Relaxed structures from a DFT study of P substituting for Si at the coincidence interface of Si-terminated CoSi2(111) with Ti(0001)

They can include metastable forms and reference structures, such as a clean host or a free molecule. Learned potentials proposed many of the starting structures, and made any amorphous part.

A periodic cell (Co35PSi69Ti48), relaxed in r2SCAN with the first 33 atoms held:
153
Lattice="9.3964 3.255 0 -7.5171 6.51 0 0 0 24.5495" pbc="T T T"
Ti -2.582 3.976 19.993
Ti -0.262 5.551 19.993
Ti -2.786 6.772 19.993
Ti 3.938 2.813 20.149
Ti 2.344 4.962 20.149
Ti 5.002 5.268 20.149
Ti 0.181 2.94 20.342
Ti -5.064 4.898 20.342
Ti -0.746 8.461 20.342
Ti 1.876 1.006 20.948
Ti 7.598 4.386 20.948
Ti 1.81 7.652 20.948
Si 1.96 3.298 22.224
Si 5.571 3.313 22.224
Si 3.753 6.433 22.224
Si 0.003 0.008 22.316
Si -1.723 3.297 22.284
Si -3.803 6.368 22.284
Si -0.104 6.634 22.284
Co 3.776 2.086 22.809
Co -1.877 5.433 22.825
Co 1.795 5.466 22.809
Co 5.712 5.491 22.809
Co 0.103 2.148 22.915
Co -5.711 5.361 22.915
Co -0.022 8.79 22.915
Si -3.765 4.341 23.73
Si 0.013 4.343 23.73
Si 3.761 4.348 23.66
Si -1.878 7.614 23.73
Si 1.922 1.044 23.759
Si 7.541 4.407 23.759
Si 1.82 7.592 23.759
Si 3.768 2.169 0.64
Si -1.876 5.435 0.641
Si 1.871 5.436 0.639
Si 5.649 5.445 0.64
Si 0.028 2.183 0.687
Si -5.642 5.412 0.687
Si -0.011 8.708 0.687
Co -3.749 4.347 1.441
Co 0.002 4.356 1.44
Co 3.762 4.351 1.372
Co -1.881 7.6 1.442
Co 1.905 1.087 1.453
Co 7.517 4.371 1.453
Co 1.866 7.59 1.453
Si 0.004 0.008 2.214
Si -1.873 3.277 2.218
Si 1.89 3.268 2.202
Si 5.634 3.269 2.204
Si -3.745 6.509 2.224
Si -0.01 6.515 2.219
Si 3.761 6.512 2.206
Si -3.754 4.35 3.745
Si 0.008 4.355 3.744
Si 3.763 4.356 3.708
Si 7.524 4.357 3.75
Si -1.881 7.611 3.745
Si 1.877 7.606 3.749
Si 1.888 1.092 3.75
Co 0.005 0.009 4.51
Co -1.87 3.269 4.515
Co 1.892 3.266 4.499
Co 5.639 3.275 4.503
Co -3.754 6.515 4.524
Co -0.004 6.525 4.517
Co 3.759 6.522 4.506
Si 0.01 2.179 5.267
Si 3.767 2.18 5.272
Si -5.636 5.435 5.286
Si -1.875 5.434 5.292
Si 1.881 5.434 5.265
Si 5.639 5.442 5.274
Si 0.001 8.695 5.275
Si 0.001 0.013 6.805
Si -1.875 3.275 6.808
Si 1.892 3.262 6.797
Si 5.647 3.28 6.801
Si -3.741 6.511 6.819
Si -0.006 6.524 6.809
Si 3.756 6.539 6.809
Co 0 2.182 7.563
Co 3.786 2.167 7.58
Co -1.865 5.427 7.61
Co 1.864 5.44 7.568
Co -5.633 5.458 7.596
Co 5.642 5.465 7.584
Co 0 8.689 7.58
Si 3.758 4.353 8.275
Si 1.886 1.121 8.374
Si 0.004 4.334 8.386
Si 7.505 4.346 8.354
Si -3.763 4.38 8.399
Si -1.85 7.589 8.396
Si 1.891 7.618 8.363
Si -0.051 2.145 9.791
Si 3.827 2.143 9.828
Si 1.87 5.462 9.812
Si 5.617 5.463 9.839
Si 0.025 8.682 9.835
Si -1.855 5.425 9.873
Si -5.633 5.514 9.863
Co 3.733 4.339 10.557
Co 1.86 1.212 10.73
Co 7.489 4.316 10.7
Co 1.926 7.641 10.709
Co -0.005 4.26 10.762
Co -3.784 4.476 10.768
Co -1.766 7.549 10.783
Si 5.561 3.274 11.343
Si 3.78 6.474 11.325
Si 0.005 0.033 11.412
Si -2.081 3.223 11.354
P 1.982 3.36 11.434
Si 0.175 6.367 11.407
Si -3.716 6.721 11.447
Ti -0.085 2.383 12.472
Ti -0.074 8.522 12.584
Ti -1.837 5.402 12.739
Ti -5.502 5.491 12.675
Ti 3.811 4.333 13.198
Ti 2.334 1.69 13.32
Ti 6.883 4.493 13.324
Ti 2.113 6.948 13.312
Ti 5.437 6.662 13.393
Ti 4.918 1.704 13.468
Ti 0.988 4.619 13.454
Ti -0.193 0.193 14.171
Ti -1.841 3.635 15.153
Ti -3.238 6.078 15.18
Ti -0.496 6.097 15.259
Ti 0.654 2.835 15.414
Ti -0.88 8.741 15.412
Ti 5.501 4.675 15.538
Ti 2.786 5.463 15.526
Ti 4.121 7.721 15.452
Ti 3.377 2.844 15.598
Ti -5.703 7.101 15.866
Ti 1.597 7.88 15.885
Ti 8.385 4.026 16.448
Ti -2.745 7.981 17.424
Ti -3.771 3.293 17.471
Ti 0.918 4.83 17.462
Ti -1.921 5.36 17.661
Ti 3.768 4.43 17.888
Ti -1.093 2.706 17.996
Ti -4.641 6.077 18.011
Ti 0.013 7.495 17.956
Ti 1.848 2.192 18.16
Ti 6.418 3.736 18.152
Ti 2.79 7.028 18.217
Ti -7.488 6.512 18.988

A periodic cell (Co35PSi69Ti48), relaxed in r2SCAN with the first 33 atoms held:
153
Lattice="9.3964 3.255 0 -7.5171 6.51 0 0 0 24.5495" pbc="T T T"
Ti -2.582 3.976 19.993
Ti -0.262 5.551 19.993
Ti -2.786 6.772 19.993
Ti 3.938 2.813 20.149
Ti 2.344 4.962 20.149
Ti 5.002 5.268 20.149
Ti 0.181 2.94 20.342
Ti -5.064 4.898 20.342
Ti -0.746 8.461 20.342
Ti 1.876 1.006 20.948
Ti 7.598 4.386 20.948
Ti 1.81 7.652 20.948
Si 1.96 3.298 22.224
Si 5.571 3.313 22.224
Si 3.753 6.433 22.224
Si 0.003 0.008 22.316
Si -1.723 3.297 22.284
Si -3.803 6.368 22.284
Si -0.104 6.634 22.284
Co 3.776 2.086 22.809
Co -1.877 5.433 22.825
Co 1.795 5.466 22.809
Co 5.712 5.491 22.809
Co 0.103 2.148 22.915
Co -5.711 5.361 22.915
Co -0.022 8.79 22.915
Si -3.765 4.341 23.73
Si 0.013 4.343 23.73
Si 3.761 4.348 23.66
Si -1.878 7.614 23.73
Si 1.922 1.044 23.759
Si 7.541 4.407 23.759
Si 1.82 7.592 23.759
Si 3.772 2.167 0.639
Si -1.872 5.433 0.641
Si 1.875 5.433 0.64
Si 5.653 5.442 0.64
Si 0.032 2.182 0.687
Si -5.638 5.411 0.687
Si -0.006 8.706 0.687
Co -3.745 4.344 1.44
Co 3.768 4.347 1.372
Co 0.007 4.355 1.441
Co -1.876 7.598 1.44
Co 1.909 1.086 1.452
Co 7.523 4.368 1.453
Co 1.872 7.587 1.453
Si 0.01 0.006 2.215
Si -1.868 3.275 2.217
Si 1.895 3.266 2.203
Si 5.641 3.266 2.204
Si -3.74 6.507 2.216
Si -0.003 6.513 2.221
Si 3.766 6.508 2.207
Si 1.897 1.091 3.748
Si -3.745 4.341 3.745
Si 3.776 4.348 3.708
Si 0.021 4.353 3.744
Si 7.537 4.351 3.749
Si -1.868 7.606 3.743
Si 1.891 7.603 3.751
Co 0.019 0.006 4.511
Co -1.857 3.264 4.512
Co 1.904 3.264 4.501
Co 5.654 3.267 4.504
Co -3.746 6.51 4.51
Co 0.013 6.525 4.519
Co 3.767 6.508 4.509
Si 0.023 2.176 5.271
Si 3.78 2.174 5.268
Si -5.623 5.424 5.279
Si -1.863 5.432 5.276
Si 1.889 5.427 5.281
Si 5.655 5.434 5.271
Si 0.018 8.693 5.281
Si -1.85 3.273 6.805
Si 1.909 3.251 6.798
Si 5.667 3.27 6.804
Si -7.484 6.515 6.807
Si -3.734 6.508 6.801
Si 0.014 6.53 6.812
Si 3.762 6.505 6.809
Co 0.029 2.178 7.57
Co 3.799 2.157 7.577
Co -5.605 5.419 7.586
Co -1.857 5.444 7.579
Co 1.861 5.414 7.598
Co 5.67 5.451 7.577
Co 0.031 8.702 7.591
Si 3.78 4.345 8.27
Si 1.907 1.089 8.355
Si -0.02 4.324 8.408
Si -3.722 4.361 8.388
Si 7.543 4.356 8.374
Si -1.826 7.607 8.386
Si 1.903 7.596 8.365
Si 0.034 2.139 9.81
Si 3.812 2.161 9.832
Si -5.611 5.441 9.824
Si 5.661 5.447 9.824
Si -1.854 5.471 9.828
Si 1.842 5.407 9.853
Si 0.066 8.702 9.855
Co 3.764 4.331 10.554
Co 1.889 1.1 10.704
Co 7.544 4.359 10.732
Co 1.939 7.594 10.705
Co -0.151 4.241 10.814
Co -3.709 4.416 10.766
Co -1.733 7.589 10.759
Si 1.925 3.309 11.329
Si 5.612 3.286 11.323
Si 3.8 6.421 11.297
Si 0.16 6.366 11.443
Si -7.488 6.501 11.424
Si -3.658 6.721 11.362
P -2.239 3.106 11.676
Ti -0.125 2.347 12.533
Ti -5.38 5.412 12.499
Ti -1.897 5.397 12.702
Ti -0.021 8.534 12.666
Ti 3.724 4.298 13.207
Ti 2.304 1.579 13.32
Ti 2.18 6.93 13.301
Ti 4.92 1.731 13.382
Ti 6.799 4.455 13.368
Ti 0.909 4.662 13.473
Ti 5.326 6.603 13.476
Ti -7.269 6.591 14.165
Ti -3.464 6.283 15.132
Ti -0.65 6.263 15.176
Ti -2.016 3.871 15.261
Ti 0.466 2.895 15.385
Ti 3.997 7.786 15.446
Ti 6.477 2.323 15.451
Ti 3.157 2.671 15.535
Ti 5.205 4.627 15.547
Ti 2.647 5.428 15.588
Ti 7.911 4.398 15.928
Ti 1.467 7.899 15.853
Ti 1.18 0.501 16.44
Ti 0.751 4.9 17.413
Ti -3.808 3.309 17.478
Ti -2.804 8.135 17.469
Ti -1.933 5.5 17.65
Ti -1.045 2.759 17.947
Ti 3.818 4.298 17.893
Ti -4.642 6.117 18.003
Ti 0.047 7.504 17.998
Ti 1.896 2.35 18.154
Ti 6.549 3.843 18.23
Ti 2.834 7.081 18.162
Ti 1.856 9.754 18.983

A periodic cell (Co35PSi69Ti48), relaxed in r2SCAN with the first 33 atoms held:
153
Lattice="9.3964 3.255 0 -7.5171 6.51 0 0 0 24.5495" pbc="T T T"
Ti -2.582 3.976 19.993
Ti -0.262 5.551 19.993
Ti -2.786 6.772 19.993
Ti 3.938 2.813 20.149
Ti 2.344 4.962 20.149
Ti 5.002 5.268 20.149
Ti 0.181 2.94 20.342
Ti -5.064 4.898 20.342
Ti -0.746 8.461 20.342
Ti 1.876 1.006 20.948
Ti 7.598 4.386 20.948
Ti 1.81 7.652 20.948
Si 1.96 3.298 22.224
Si 5.571 3.313 22.224
Si 3.753 6.433 22.224
Si 0.003 0.008 22.316
Si -1.723 3.297 22.284
Si -3.803 6.368 22.284
Si -0.104 6.634 22.284
Co 3.776 2.086 22.809
Co -1.877 5.433 22.825
Co 1.795 5.466 22.809
Co 5.712 5.491 22.809
Co 0.103 2.148 22.915
Co -5.711 5.361 22.915
Co -0.022 8.79 22.915
Si -3.765 4.341 23.73
Si 0.013 4.343 23.73
Si 3.761 4.348 23.66
Si -1.878 7.614 23.73
Si 1.922 1.044 23.759
Si 7.541 4.407 23.759
Si 1.82 7.592 23.759
Si 3.768 2.167 0.639
Si -1.876 5.433 0.641
Si 1.871 5.433 0.639
Si 5.649 5.443 0.64
Si 0.027 2.182 0.687
Si -5.642 5.411 0.687
Si -0.011 8.706 0.687
Co -3.749 4.345 1.441
Co 3.762 4.348 1.372
Co 0.002 4.354 1.441
Co -1.881 7.599 1.441
Co 1.904 1.086 1.452
Co 7.516 4.369 1.453
Co 1.866 7.588 1.453
Si 0.004 0.007 2.211
Si -1.874 3.275 2.219
Si 1.89 3.266 2.204
Si 5.634 3.267 2.204
Si -3.745 6.508 2.219
Si -0.009 6.513 2.219
Si 3.761 6.508 2.204
Si 1.887 1.093 3.749
Si -3.754 4.345 3.744
Si 3.763 4.349 3.708
Si 0.008 4.351 3.744
Si 7.521 4.354 3.749
Si -1.88 7.607 3.744
Si 1.879 7.602 3.749
Co 0.004 0.009 4.505
Co -1.871 3.265 4.516
Co 1.891 3.265 4.504
Co 5.636 3.269 4.504
Co -3.755 6.513 4.515
Co -0.001 6.52 4.516
Co 3.76 6.511 4.504
Si 0.009 2.177 5.268
Si 3.764 2.175 5.278
Si -5.637 5.428 5.268
Si -1.876 5.432 5.286
Si 1.881 5.431 5.279
Si 5.641 5.434 5.278
Si 0.001 8.691 5.268
Si 0.004 0.009 6.799
Si -1.87 3.273 6.808
Si 1.889 3.266 6.804
Si 5.636 3.268 6.804
Si -3.749 6.509 6.807
Si -0.007 6.518 6.808
Si 3.762 6.511 6.805
Co 0.007 2.184 7.565
Co 3.767 2.159 7.592
Co -5.631 5.427 7.565
Co -1.876 5.433 7.599
Co 1.864 5.439 7.592
Co 5.657 5.446 7.592
Co -0.002 8.688 7.565
Si 3.762 4.348 8.282
Si 1.873 1.089 8.365
Si -0.013 4.343 8.388
Si 7.529 4.341 8.365
Si -3.751 4.363 8.387
Si -1.864 7.592 8.387
Si 1.884 7.613 8.365
Si -0.014 2.191 9.799
Si 3.777 2.154 9.849
Si -5.613 5.441 9.799
Si 1.856 5.433 9.85
Si 5.657 5.456 9.85
Si 0.002 8.665 9.799
Si -1.875 5.432 9.867
Co 3.763 4.348 10.568
Co 1.803 1.078 10.72
Co 7.574 4.285 10.721
Co 1.911 7.679 10.72
Co -0.067 4.28 10.768
Co -3.776 4.442 10.767
Co -1.782 7.575 10.767
Si 1.949 3.283 11.328
Si 5.591 3.31 11.328
Si 3.747 6.451 11.327
Si -2.075 3.195 11.423
Si 0.161 6.379 11.421
Si -3.713 6.725 11.421
P 0.004 0.007 11.49
Ti -5.486 5.441 12.55
Ti -0.075 2.299 12.551
Ti -0.062 8.557 12.552
Ti -1.876 5.433 12.743
Ti 3.762 4.347 13.223
Ti 2.348 1.609 13.389
Ti 4.945 1.78 13.415
Ti 6.841 4.49 13.389
Ti 0.948 4.607 13.415
Ti 5.394 6.654 13.414
Ti 2.101 6.942 13.387
Ti 0.007 0.006 14.135
Ti -1.887 3.816 15.186
Ti -0.471 6.232 15.185
Ti -3.271 6.252 15.186
Ti 6.593 2.322 15.404
Ti 0.591 2.907 15.402
Ti 4.101 7.815 15.403
Ti 3.297 2.823 15.558
Ti 5.315 4.708 15.559
Ti 2.676 5.513 15.558
Ti 1.579 0.624 16.094
Ti 8.077 4.321 16.089
Ti 1.627 8.096 16.088
Ti -3.739 3.342 17.459
Ti 0.866 4.866 17.456
Ti -2.755 8.093 17.459
Ti -1.875 5.434 17.633
Ti 3.761 4.347 17.906
Ti -1.055 2.743 17.968
Ti -4.617 6.068 17.968
Ti 0.044 7.491 17.969
Ti 1.917 2.232 18.204
Ti 6.518 3.809 18.203
Ti 2.853 7.005 18.203
Ti 0.002 0.009 18.885

A periodic cell (Co35PSi69Ti48), relaxed in r2SCAN with the first 33 atoms held:
153
Lattice="9.3964 3.255 0 -7.5171 6.51 0 0 0 24.5495" pbc="T T T"
Ti -2.582 3.976 19.993
Ti -0.262 5.551 19.993
Ti -2.786 6.772 19.993
Ti 3.938 2.813 20.149
Ti 2.344 4.962 20.149
Ti 5.002 5.268 20.149
Ti 0.181 2.94 20.342
Ti -5.064 4.898 20.342
Ti -0.746 8.461 20.342
Ti 1.876 1.006 20.948
Ti 7.598 4.386 20.948
Ti 1.81 7.652 20.948
Si 1.96 3.298 22.224
Si 5.571 3.313 22.224
Si 3.753 6.433 22.224
Si 0.003 0.008 22.316
Si -1.723 3.297 22.284
Si -3.803 6.368 22.284
Si -0.104 6.634 22.284
Co 3.776 2.086 22.809
Co -1.877 5.433 22.825
Co 1.795 5.466 22.809
Co 5.712 5.491 22.809
Co 0.103 2.148 22.915
Co -5.711 5.361 22.915
Co -0.022 8.79 22.915
Si -3.765 4.341 23.73
Si 0.013 4.343 23.73
Si 3.761 4.348 23.66
Si -1.878 7.614 23.73
Si 1.922 1.044 23.759
Si 7.541 4.407 23.759
Si 1.82 7.592 23.759
Si 3.77 2.165 0.639
Si -1.872 5.43 0.641
Si 1.873 5.433 0.64
Si 5.652 5.44 0.64
Si 0.03 2.181 0.688
Si -5.639 5.41 0.687
Si -0.007 8.706 0.687
Co -3.745 4.341 1.44
Co 3.764 4.346 1.373
Co 0.005 4.353 1.442
Co -1.877 7.597 1.438
Co 1.907 1.085 1.454
Co 7.521 4.368 1.454
Co 1.87 7.589 1.454
Si 0.008 0.007 2.22
Si -1.869 3.273 2.225
Si 1.892 3.264 2.209
Si 5.638 3.265 2.201
Si -3.741 6.505 2.215
Si -0.004 6.512 2.219
Si 3.765 6.506 2.203
Si -3.741 4.337 3.744
Si 0.017 4.348 3.746
Si 3.767 4.343 3.709
Si -1.87 7.602 3.74
Si 1.894 1.087 3.751
Si 7.533 4.352 3.75
Si 1.887 7.606 3.751
Co 0.012 0.013 4.522
Co -1.854 3.259 4.527
Co 1.893 3.255 4.512
Co 5.648 3.265 4.498
Co -3.746 6.506 4.51
Co 0.01 6.521 4.516
Co 3.766 6.508 4.5
Si 0.018 2.174 5.307
Si 3.776 2.169 5.264
Si -5.627 5.423 5.269
Si -1.864 5.429 5.28
Si 1.889 5.425 5.272
Si 5.65 5.43 5.266
Si 0.01 8.689 5.273
Si 0.017 0.011 6.815
Si 1.901 3.247 6.808
Si -1.849 3.268 6.818
Si 5.66 3.264 6.796
Si -3.735 6.5 6.8
Si 0.011 6.516 6.808
Si 3.768 6.508 6.8
Co 0.02 2.179 7.644
Co 3.797 2.152 7.569
Co -5.623 5.422 7.568
Co -1.861 5.433 7.591
Co 1.876 5.415 7.581
Co 5.668 5.449 7.571
Co 0.021 8.684 7.577
Si 1.92 1.077 8.335
Si 3.782 4.343 8.264
Si 7.516 4.325 8.348
Si -3.745 4.367 8.372
Si -0.003 4.357 8.381
Si -1.834 7.592 8.385
Si 1.897 7.586 8.357
P -0.003 2.159 9.841
Si 3.802 2.171 9.819
Si 1.87 5.391 9.844
Si -5.654 5.463 9.811
Si 5.679 5.464 9.825
Si 0.062 8.675 9.844
Si -1.854 5.422 9.855
Co 3.81 4.33 10.542
Co 1.81 1.143 10.678
Co 7.592 4.335 10.694
Co -3.774 4.461 10.728
Co 1.927 7.576 10.699
Co -0.076 4.221 10.767
Co -1.748 7.569 10.753
Si 5.641 3.284 11.304
Si 3.797 6.418 11.288
Si -3.7 6.746 11.327
Si 1.991 3.332 11.381
Si 0.151 6.353 11.415
Si -2.139 3.203 11.481
Si 1.902 9.707 11.466
Ti -0.089 2.326 12.546
Ti -5.365 5.408 12.496
Ti -1.931 5.448 12.73
Ti -0.046 8.511 12.672
Ti 3.736 4.304 13.223
Ti 2.309 1.558 13.338
Ti 6.844 4.484 13.336
Ti 2.177 6.944 13.291
Ti 4.903 1.745 13.368
Ti 0.892 4.674 13.458
Ti 5.331 6.607 13.455
Ti -7.287 6.577 14.167
Ti -1.998 3.88 15.226
Ti -3.448 6.302 15.162
Ti -0.644 6.272 15.179
Ti 6.478 2.337 15.435
Ti 0.486 2.902 15.394
Ti 4.003 7.792 15.429
Ti 3.179 2.682 15.546
Ti 5.221 4.643 15.536
Ti 2.649 5.435 15.58
Ti 7.916 4.414 15.919
Ti 1.465 7.904 15.858
Ti 1.184 0.499 16.438
Ti 0.766 4.91 17.416
Ti -3.793 3.32 17.464
Ti -2.781 8.145 17.482
Ti -1.927 5.497 17.653
Ti -1.038 2.765 17.945
Ti 3.818 4.312 17.892
Ti -4.637 6.124 18.004
Ti 0.052 7.508 18.004
Ti 1.9 2.352 18.153
Ti 6.557 3.85 18.226
Ti 2.843 7.082 18.158
Ti 1.862 9.757 18.984

A periodic cell (Co35PSi69Ti48), relaxed in r2SCAN with the first 33 atoms held:
153
Lattice="9.3964 3.255 0 -7.5171 6.51 0 0 0 24.5495" pbc="T T T"
Ti -2.582 3.976 19.993
Ti -0.262 5.551 19.993
Ti -2.786 6.772 19.993
Ti 3.938 2.813 20.149
Ti 2.344 4.962 20.149
Ti 5.002 5.268 20.149
Ti 0.181 2.94 20.342
Ti -5.064 4.898 20.342
Ti -0.746 8.461 20.342
Ti 1.876 1.006 20.948
Ti 7.598 4.386 20.948
Ti 1.81 7.652 20.948
Si 1.96 3.298 22.224
Si 5.571 3.313 22.224
Si 3.753 6.433 22.224
Si 0.003 0.008 22.316
Si -1.723 3.297 22.284
Si -3.803 6.368 22.284
Si -0.104 6.634 22.284
Co 3.776 2.086 22.809
Co -1.877 5.433 22.825
Co 1.795 5.466 22.809
Co 5.712 5.491 22.809
Co 0.103 2.148 22.915
Co -5.711 5.361 22.915
Co -0.022 8.79 22.915
Si -3.765 4.341 23.73
Si 0.013 4.343 23.73
Si 3.761 4.348 23.66
Si -1.878 7.614 23.73
Si 1.922 1.044 23.759
Si 7.541 4.407 23.759
Si 1.82 7.592 23.759
Si 3.768 2.167 0.64
Si -1.876 5.433 0.643
Si 1.87 5.434 0.64
Si 5.649 5.444 0.641
Si 0.027 2.183 0.689
Si -5.643 5.411 0.688
Si -0.012 8.707 0.688
Co -3.749 4.346 1.443
Co 3.762 4.348 1.372
Co 0.002 4.355 1.443
Co -1.881 7.598 1.443
Co 1.904 1.085 1.454
Co 7.517 4.371 1.454
Co 1.864 7.588 1.454
Si 0.003 0.007 2.215
Si -1.874 3.277 2.226
Si 1.889 3.266 2.204
Si 5.634 3.268 2.204
Si -3.745 6.508 2.226
Si -0.01 6.513 2.226
Si 3.76 6.509 2.204
Si -3.754 4.346 3.747
Si 0.008 4.353 3.748
Si 3.763 4.35 3.708
Si -1.88 7.607 3.748
Si 1.89 1.089 3.751
Si 7.524 4.359 3.751
Si 1.873 7.603 3.752
Co 0.004 0.01 4.511
Co -1.869 3.271 4.529
Co 1.89 3.261 4.503
Co 5.64 3.272 4.503
Co -3.752 6.51 4.528
Co -0.006 6.521 4.528
Co 3.756 6.514 4.503
Si 0.009 2.177 5.276
Si 3.768 2.177 5.272
Si -5.638 5.429 5.276
Si -1.876 5.433 5.313
Si 1.88 5.428 5.272
Si 5.639 5.438 5.272
Si 0.002 8.694 5.276
Si 0.005 0.011 6.805
Si -1.871 3.276 6.82
Si 1.889 3.256 6.801
Si 5.648 3.274 6.802
Si -3.748 6.511 6.819
Si -0.008 6.518 6.819
Si 3.753 6.519 6.802
Co 0.001 2.179 7.58
Co 3.777 2.165 7.582
Co -5.634 5.438 7.579
Co 1.863 5.43 7.582
Co 5.649 5.454 7.582
Co 0.007 8.688 7.579
Co -1.876 5.435 7.653
Si 3.762 4.35 8.275
Si 1.876 1.102 8.364
Si 0.007 4.321 8.371
Si 7.517 4.34 8.365
Si -3.781 4.36 8.371
Si -1.853 7.622 8.37
Si 1.893 7.606 8.365
Si -0.038 2.158 9.837
Si 3.783 2.161 9.835
Si 1.858 5.427 9.835
Si -5.63 5.481 9.837
Si 5.649 5.461 9.835
Si 0.044 8.663 9.837
P -1.875 5.434 9.851
Co 3.763 4.35 10.567
Co 1.844 1.14 10.707
Co -0.141 4.298 10.741
Co 7.502 4.292 10.708
Co -3.725 4.501 10.742
Co -1.758 7.504 10.741
Co 1.943 7.616 10.708
Si 1.908 3.326 11.314
Si 5.575 3.256 11.315
Si 3.804 6.468 11.315
Si 0.004 0.01 11.433
Si -2.119 3.166 11.448
Si 0.212 6.357 11.444
Si -3.717 6.781 11.446
Ti -0.121 2.36 12.587
Ti -5.413 5.453 12.586
Ti -0.092 8.489 12.584
Ti -1.874 5.436 12.729
Ti 3.762 4.351 13.206
Ti 2.287 1.633 13.355
Ti 4.924 1.77 13.435
Ti 6.853 4.428 13.355
Ti 0.948 4.634 13.434
Ti 5.418 6.644 13.434
Ti 2.148 6.988 13.357
Ti 0.003 0.003 14.114
Ti -1.863 3.822 15.182
Ti -3.273 6.234 15.181
Ti -0.48 6.251 15.181
Ti 6.578 2.32 15.433
Ti 0.599 2.927 15.434
Ti 4.119 7.801 15.435
Ti 3.285 2.834 15.547
Ti 5.315 4.696 15.55
Ti 2.687 5.525 15.548
Ti 1.61 0.629 16.053
Ti 8.065 4.343 16.058
Ti 1.623 8.086 16.066
Ti -3.718 3.328 17.455
Ti 0.87 4.89 17.451
Ti -2.777 8.084 17.452
Ti -1.874 5.434 17.631
Ti 3.759 4.346 17.905
Ti -1.051 2.74 17.979
Ti -4.623 6.064 17.976
Ti 0.047 7.497 17.977
Ti 1.91 2.236 18.194
Ti 6.516 3.801 18.194
Ti 2.862 7.004 18.195
Ti 0.003 0.01 18.872

A periodic cell (Co35PSi69Ti48), relaxed in r2SCAN with the first 33 atoms held:
153
Lattice="9.3964 3.255 0 -7.5171 6.51 0 0 0 24.5495" pbc="T T T"
Ti -2.582 3.976 19.993
Ti -0.262 5.551 19.993
Ti -2.786 6.772 19.993
Ti 3.938 2.813 20.149
Ti 2.344 4.962 20.149
Ti 5.002 5.268 20.149
Ti 0.181 2.94 20.342
Ti -5.064 4.898 20.342
Ti -0.746 8.461 20.342
Ti 1.876 1.006 20.948
Ti 7.598 4.386 20.948
Ti 1.81 7.652 20.948
Si 1.96 3.298 22.224
Si 5.571 3.313 22.224
Si 3.753 6.433 22.224
Si 0.003 0.008 22.316
Si -1.723 3.297 22.284
Si -3.803 6.368 22.284
Si -0.104 6.634 22.284
Co 3.776 2.086 22.809
Co -1.877 5.433 22.825
Co 1.795 5.466 22.809
Co 5.712 5.491 22.809
Co 0.103 2.148 22.915
Co -5.711 5.361 22.915
Co -0.022 8.79 22.915
Si -3.765 4.341 23.73
Si 0.013 4.343 23.73
Si 3.761 4.348 23.66
Si -1.878 7.614 23.73
Si 1.922 1.044 23.759
Si 7.541 4.407 23.759
Si 1.82 7.592 23.759
Si 3.77 2.165 0.64
Si -1.873 5.431 0.641
Si 1.873 5.432 0.639
Si 5.65 5.442 0.64
Si 0.03 2.18 0.687
Si -5.64 5.41 0.686
Si -0.009 8.705 0.686
Co -3.747 4.344 1.44
Co 3.764 4.346 1.372
Co 0.006 4.352 1.441
Co -1.878 7.597 1.441
Co 1.907 1.084 1.453
Co 7.518 4.368 1.452
Co 1.869 7.587 1.451
Si 0.006 0.006 2.212
Si -1.871 3.274 2.217
Si 1.893 3.264 2.208
Si 5.637 3.264 2.207
Si -3.742 6.506 2.22
Si -0.006 6.511 2.218
Si 3.764 6.507 2.2
Si 1.893 1.088 3.75
Si -3.748 4.344 3.742
Si 0.019 4.347 3.744
Si 3.769 4.344 3.708
Si 7.524 4.351 3.748
Si -1.875 7.603 3.744
Si 1.883 7.602 3.746
Co 0.007 0.008 4.507
Co -1.862 3.264 4.513
Co 1.902 3.255 4.512
Co 5.642 3.261 4.509
Co -3.749 6.511 4.519
Co 0.006 6.52 4.516
Co 3.764 6.509 4.497
Si 0.014 2.175 5.272
Si 3.775 2.169 5.296
Si -5.633 5.426 5.265
Si -1.868 5.429 5.283
Si 1.887 5.426 5.267
Si 5.649 5.433 5.262
Si 0.009 8.688 5.274
Si 0.01 0.011 6.8
Si 1.904 3.246 6.807
Si -1.86 3.273 6.806
Si 5.659 3.259 6.807
Si -3.743 6.502 6.807
Si 0.005 6.515 6.807
Si 3.763 6.516 6.794
Co 3.796 2.141 7.633
Co 0.01 2.186 7.575
Co -5.628 5.427 7.565
Co -1.87 5.433 7.596
Co 1.866 5.422 7.575
Co 5.663 5.447 7.565
Co 0.021 8.686 7.58
Si 3.772 4.367 8.229
Si 1.866 1.084 8.334
Si -0.011 4.338 8.396
Si 7.536 4.341 8.363
Si -3.751 4.357 8.374
Si -1.81 7.581 8.382
Si 1.896 7.59 8.362
P 3.826 2.12 9.822
Si 0.007 2.171 9.83
Si 1.857 5.398 9.842
Si 5.667 5.429 9.822
Si -5.633 5.459 9.804
Si 0.057 8.673 9.848
Si -1.869 5.428 9.861
Co 3.786 4.242 10.487
Co 1.913 1.145 10.671
Co 7.552 4.308 10.71
Co -3.781 4.426 10.735
Co 1.943 7.59 10.702
Co -0.082 4.288 10.784
Co -1.768 7.587 10.758
Si 3.786 6.352 11.285
Si -2.085 3.194 11.407
Si 1.931 3.342 11.369
Si 5.625 3.298 11.365
Si 0.148 6.394 11.434
Si -7.465 6.514 11.395
Si -3.678 6.707 11.382
Ti -5.414 5.374 12.476
Ti -0.083 2.324 12.567
Ti -1.91 5.408 12.746
Ti 0.004 8.563 12.673
Ti 3.722 4.285 13.225
Ti 2.344 1.546 13.313
Ti 2.179 6.889 13.297
Ti 4.935 1.732 13.39
Ti 6.866 4.517 13.355
Ti 5.356 6.607 13.43
Ti 0.891 4.672 13.476
Ti -7.247 6.59 14.165
Ti -3.445 6.286 15.152
Ti -0.642 6.271 15.191
Ti -2.003 3.871 15.252
Ti 6.495 2.337 15.447
Ti 0.487 2.895 15.406
Ti 4.012 7.774 15.417
Ti 3.177 2.67 15.541
Ti 5.226 4.642 15.533
Ti 2.65 5.42 15.598
Ti 1.483 7.898 15.85
Ti 7.935 4.394 15.93
Ti 1.199 0.487 16.44
Ti 0.763 4.902 17.423
Ti -3.799 3.31 17.477
Ti -2.784 8.134 17.471
Ti -1.922 5.497 17.658
Ti 3.828 4.301 17.892
Ti -1.036 2.757 17.951
Ti -4.629 6.113 18
Ti 0.059 7.507 18.002
Ti 1.901 2.348 18.151
Ti 6.555 3.845 18.226
Ti 2.845 7.081 18.159
Ti 1.861 9.753 18.982
